Relaxed crystal structures

K2GeSe3 (P-1), relaxed in r2SCAN:
{"group": "P-1", "cell": {"a": 6.893, "b": 7.461, "c": 8.597, "alpha": 75, "beta": 72.67, "gamma": 66.73}, "sites": [["K", "2i", 0.1047, 0.2023, 0.1148], ["K", "2i", 0.3504, 0.5392, 0.3158], ["Ge", "2i", 0.3601, 0.0592, 0.6854], ["Se", "2i", 0.1622, 0.3841, 0.7165], ["Se", "2i", 0.277, 0.9611, 0.4677], ["Se", "2i", 0.3676, 0.8163, 0.9151]]}
